Relaxed surfaces of In2V2O7 (Fd-3m)

Miller indices refer to the conventional cell with roughly a = 9.8 Å. A slab's termination, or an adsorbate's site, needn't be the most stable one. Unless it was free, the lattice is the bulk crystal's, which may come from another functional.

A (111) slab (8 In, 28 O and 8 V atoms, net moment 7.3 μB), relaxed in r2SCAN with the first 19 atoms held:
44
Lattice="6.958 0 0 -3.479 6.0258 0 0 0 24.5021" pbc="T T F"
O 3.78 0.174 10.613
O 6.657 0.174 10.613
O 5.219 2.665 10.613
V 0 2.009 11.077
V 3.479 2.009 11.077
In -1.74 5.022 11.077
V 1.74 5.022 11.077
O 1.74 1.352 11.541
O 0.301 3.843 11.541
O 3.178 3.843 11.541
O -0.301 1.835 12.961
O 3.78 1.835 12.961
O 1.74 5.369 12.961
O -1.74 5.022 13.207
In 1.74 1.004 13.917
V 5.219 1.004 13.917
In 0 4.017 13.917
In 3.479 4.017 13.917
O 1.74 3.013 14.628
O 1.74 1.345 7.356
O 0.295 3.847 7.356
O 3.184 3.847 7.356
O 5.219 1.004 7.654
V 1.74 3.013 7.946
In 3.52 0.024 8.361
In 6.917 0.024 8.361
In 5.219 2.965 8.361
O -1.74 5.022 8.947
O 0.358 2.216 9.287
O 3.121 2.216 9.287
O 1.74 4.608 9.287
O 3.589 0.063 14.985
O 6.849 0.063 14.985
O 5.219 2.886 14.985
V 3.516 0.022 16.775
V 6.921 0.022 16.775
V 5.219 2.97 16.775
O 1.74 0.574 17.05
O -0.373 4.232 17.05
O 3.852 4.232 17.05
In 1.74 3.013 17.125
O -0.393 1.782 17.279
O 3.872 1.782 17.279
O 1.74 5.475 17.279

A (331) slab (20 In, 70 O and 20 V atoms, net moment 17.8 μB), relaxed in r2SCAN with the first 42 atoms held:
110
Lattice="6.958 0 0 3.479 15.1647 0 0 0 25.8474" pbc="T T F"
O 5.219 7.168 11.035
V 3.479 6.385 11.219
V 6.958 6.385 11.219
V 5.219 13.967 11.219
In 8.698 13.967 11.219
O 1.74 5.603 11.404
O 3.78 12.839 11.795
O 6.657 12.839 11.795
O 5.219 3.208 11.968
O 1.74 2.793 12.066
In 3.479 1.596 12.348
In 6.958 1.596 12.348
O 3.178 7.912 12.337
O 7.259 7.912 12.337
In 5.219 9.179 12.348
V 8.698 9.179 12.348
O 3.178 10.445 12.359
O 7.259 10.445 12.359
O 5.219 0.399 12.63
O 5.219 15.149 12.728
O 3.78 5.518 12.901
O 6.657 5.518 12.901
O 8.698 12.755 13.293
In 1.74 4.39 13.477
V 5.219 4.39 13.477
V 3.479 11.972 13.477
V 6.958 11.972 13.477
O 5.219 11.19 13.661
O 3.78 3.262 14.052
O 6.657 3.262 14.052
O 8.698 8.795 14.226
O 5.219 8.38 14.324
O 0.301 0.867 14.617
O 3.178 0.867 14.617
In 3.479 7.183 14.606
In 6.958 7.183 14.606
O 3.78 13.499 14.595
O 6.657 13.499 14.595
V 5.219 14.766 14.606
In 8.698 14.766 14.606
O 1.74 5.986 14.888
O 5.219 5.571 14.986
O 6.987 12.905 7.188
O 3.891 12.844 7.25
O 3.877 1.383 7.397
O 1.866 7.579 7.379
O 6.433 0.401 7.624
O 5.209 6.749 7.64
V 5.449 13.214 7.9
In 8.932 13.554 7.881
O 1.758 4.729 8.079
In 3.316 6.031 8.06
O 5.5 3.865 8.233
In 6.857 5.571 8.158
O 5.419 14.881 8.195
O 3.018 9.859 8.358
O 7.132 9.589 8.473
V 8.729 8.722 8.636
V 3.357 0.982 8.833
O 1.597 1.984 8.838
V 0.263 0.831 9.016
In 5.395 8.284 9.091
O 8.039 14.853 9.288
O 7.316 7.208 9.545
O 5.447 12.519 9.515
O 3.197 7.52 9.582
O 8.768 12.326 9.715
V 5.24 3.532 9.882
O 3.735 2.346 9.983
In 1.866 3.773 10.046
O 3.84 4.927 10.03
O 6.375 1.922 10.129
O 6.768 4.685 10.238
In 3.393 11.043 10.229
In 7.046 11.072 10.191
O 3.642 14.664 10.2
O 5.187 9.952 10.398
O 8.667 9.542 10.501
O 2.687 0.139 10.654
O 3.183 10.989 15.094
O 7.25 11.013 15.114
In 5.242 10.073 15.634
V 3.581 2.373 15.724
O 1.783 3.14 15.65
V 8.684 9.987 15.828
O 5.245 1.683 15.905
V 7.016 2.261 15.942
O 3.397 8.748 16.357
O 7.044 8.74 16.36
O 5.005 14.318 16.489
In 3.422 12.605 16.606
O 8.711 13.947 16.566
V 5.243 5.123 16.743
O 3.907 3.925 16.813
O 6.597 3.907 16.789
In 1.76 4.927 16.846
In 7.008 12.648 16.863
O 5.203 11.588 17.07
O 8.697 11.245 17.227
O 0.542 1.37 17.349
O 3.634 6.262 17.29
O 6.833 6.25 17.317
O 3.228 1.417 17.454
V 2.067 0.206 17.815
V 3.493 7.938 17.994
V 6.962 7.932 18.007
In 5.227 0.391 18.344
O 5.226 8.208 18.544
O 6.503 14.115 18.535
O 8.709 8.014 18.577

A (211) slab (24 In, 84 O and 24 V atoms, net moment 20 μB), relaxed in r2SCAN with the first 52 atoms held:
132
Lattice="6.958 0 0 0 17.0437 0 0 0 27.442" pbc="T T F"
O 3.78 10.406 11.78
O 6.657 10.406 11.78
O 3.78 14.667 11.78
O 6.657 14.667 11.78
In 0 0 11.954
In 3.479 0 11.954
V 0 8.522 11.954
V 3.479 8.522 11.954
O 0.301 2.376 12.128
O 3.178 2.376 12.128
O 0.301 6.637 12.128
O 3.178 6.637 12.128
O 5.219 8.058 12.61
O 5.219 12.319 12.61
V 1.74 5.681 12.958
In 5.219 5.681 12.958
O 1.74 12.073 12.958
In 1.74 14.203 12.958
V 5.219 14.203 12.958
O 1.74 16.334 12.958
O 5.219 3.305 13.306
O 5.219 16.087 13.306
O 0.301 4.725 13.788
O 3.178 4.725 13.788
O 0.301 8.986 13.788
O 3.178 8.986 13.788
V 0 2.841 13.962
V 3.479 2.841 13.962
In 0 11.362 13.962
In 3.479 11.362 13.962
O 3.78 0.956 14.136
O 6.657 0.956 14.136
O 3.78 13.739 14.136
O 6.657 13.739 14.136
O 1.74 2.376 14.619
O 1.74 6.637 14.619
In 1.74 0 14.967
V 5.219 0 14.967
O 5.219 6.391 14.967
V 1.74 8.522 14.967
In 5.219 8.522 14.967
O 5.219 10.652 14.967
O 1.74 10.406 15.314
O 1.74 14.667 15.314
O 3.78 3.305 15.797
O 6.657 3.305 15.797
O 3.78 16.087 15.797
O 6.657 16.087 15.797
In 0 5.681 15.971
In 3.479 5.681 15.971
V 0 14.203 15.971
V 3.479 14.203 15.971
O 1.291 2.772 7.336
O 5.167 2.653 7.48
O 3.904 8.607 7.718
In 6.835 11.149 7.683
O 6.704 8.73 7.777
O 3.036 0.643 7.93
V 3.234 2.911 7.926
O 3.282 4.539 8.049
V 6.763 2.397 8.077
O 6.764 0.651 8.289
V 5.291 8.344 8.649
O 5.342 6.522 8.766
O 0.855 15.338 8.824
In 1.988 8.616 8.862
V 1.664 16.874 8.947
In 4.817 16.914 8.853
O 1.696 6.606 9.111
O 1.569 10.573 9.096
O 5.264 10.234 9.441
O 5.242 14.872 9.357
O 6.867 3.146 9.635
O 3.33 2.654 9.734
In 3.517 5.903 9.871
O 6.531 12.493 9.94
O 3.1 16.094 9.902
V 0 14.132 10.02
In 6.956 5.913 10.063
O 3.874 12.458 10.072
V 3.618 14.168 10.089
O 3.799 8.155 10.18
O 6.488 8.203 10.307
O 1.405 0.786 10.49
O 1.759 13.696 10.709
V 5.244 11.233 10.81
O 5.23 0.65 10.876
V 1.749 2.815 10.929
In 1.898 11.419 10.909
O 5.166 4.956 10.956
In 5.167 2.822 11.13
O 1.728 4.605 11.106
O 1.722 8.804 11.589
O 0.265 12.307 16.112
O 3.155 12.328 16.101
O 0.058 7.944 16.324
O 3.394 7.971 16.297
O 5.223 13.778 16.505
O 5.052 1.071 16.553
In 1.671 2.906 16.787
O 1.848 0.783 16.935
O 1.736 5.025 17.021
V 1.715 11.463 17.038
In 5.23 11.521 17.017
V 5.217 2.704 17.211
O 5.315 4.911 17.319
O 0.152 10.298 17.608
O 0.383 14.642 17.713
O 3.29 10.437 17.768
O 3.195 14.622 17.786
In 3.475 16.803 17.882
In 0.097 0.044 18
V 0.009 8.576 18.004
O 6.762 2.257 18.091
V 3.429 8.555 18.067
O 3.936 2.661 18.255
O 5.199 8.804 18.399
O 1.674 12.481 18.465
O 1.724 8.435 18.643
O 3.699 6.659 18.755
In 5.392 14.311 18.838
O 5.278 16.384 18.82
V 5.234 5.823 18.888
O 6.713 6.777 18.881
O 5.096 12.309 18.952
O 1.77 16.32 19.198
V 1.646 14.485 19.293
In 1.75 5.587 19.637
In 3.259 11.762 19.773
O 5.224 4.831 20.125
O 0.236 14.269 20.164
O 2.924 13.902 20.268

A (210) slab (20 In, 70 O and 20 V atoms, net moment 14 μB), relaxed in r2SCAN with the first 46 atoms held:
110
Lattice="9.8402 0 0 -4.9201 11.0016 0 0 0 27.2119" pbc="T T F"
O 6.15 5.332 11.321
O 3.69 4.76 11.512
V 2.46 3.3 11.681
In 7.38 3.3 11.681
In 0 8.801 11.681
V 4.92 8.801 11.681
O 1.23 1.841 11.85
O 8.61 1.269 12.04
O -1.656 7.151 12.231
O 1.23 7.151 12.231
O 4.116 7.151 12.231
O 3.69 2.031 12.421
O 6.15 1.46 12.612
In 2.46 0 12.781
V 7.38 0 12.781
In 0 5.501 12.781
V 4.92 5.501 12.781
O 3.69 9.542 12.95
O -3.69 8.97 13.14
O -1.23 3.851 13.331
O 1.656 3.851 13.331
O 5.724 3.851 13.331
O 1.23 9.733 13.521
O -1.23 9.161 13.712
In 0 2.2 13.881
V 4.92 2.2 13.881
V -2.46 7.701 13.881
In 2.46 7.701 13.881
O 6.15 6.241 14.05
O 3.69 5.67 14.24
O 1.23 0.55 14.431
O 4.116 0.55 14.431
O 8.184 0.55 14.431
O -1.23 6.432 14.622
O 1.23 5.86 14.812
V 2.46 4.401 14.981
In 7.38 4.401 14.981
V 0 9.901 14.981
In 4.92 9.901 14.981
O 3.69 2.941 15.15
O 6.15 2.369 15.341
O -3.264 8.251 15.531
O 0.804 8.251 15.531
O 3.69 8.251 15.531
O 1.23 3.132 15.722
O 8.61 2.56 15.912
O 2.842 2.433 7.054
In 4.841 10.926 7.075
O 3.201 9.105 7.85
In 7.28 1.904 7.97
O -3.726 9.332 7.999
O 0.062 4.749 8.201
V 2.665 1.911 8.549
In 4.882 7.835 8.589
O 1.294 10.9 8.692
O 3.669 0.492 8.859
O 1.058 1.349 8.914
O 6.661 6.032 8.901
O 3.838 6.124 9.004
V 2.296 9.62 9.221
O 8.62 0.186 9.487
In -2.459 9.855 9.537
V -0.092 4.347 9.724
In 4.962 4.517 9.715
O 1.339 8.225 9.71
O 3.213 3.079 9.76
O -1.337 7.989 9.762
O 6.09 2.737 10.013
O -0.863 2.806 10.034
V -2.424 6.73 10.268
O 3.745 8.735 10.302
In 5.165 0.892 10.532
V -0.121 1.013 10.482
In 2.586 6.66 10.611
O 6.119 7.913 10.557
O -1.221 5.299 10.673
O 1.296 4.74 10.773
O -4.001 10.453 11.015
O 1.668 10.367 11.141
O -1.187 10.429 11.226
In 4.971 6.553 15.96
In 2.746 1.059 16.075
V -0.001 6.593 16.1
O 1.247 10.642 16.202
V 7.255 1.227 16.347
O -1.336 9.949 16.401
O 6.147 4.912 16.654
O 3.381 5.078 16.716
O -0.77 4.929 16.849
O -3.642 10.642 17.011
In 4.947 3.19 17.054
V 0.066 3.397 17.067
V -2.435 8.736 17.068
In 2.159 8.898 17.076
O 3.583 10.774 17.125
O -1.39 7.427 17.359
O 1.35 6.847 17.553
O 3.587 1.891 17.706
O 6.741 1.933 17.756
O 5.72 7.815 17.913
V 0.033 0.208 18.078
V 2.305 5.448 18.122
O 0.035 1.873 18.247
O 1.241 4.136 18.372
In -2.487 5.659 18.69
O 3.061 8.527 18.885
V 4.715 8.452 19.287
O 3.264 5.707 19.368
O 5.103 10.251 19.498
O 5 7.719 20.655
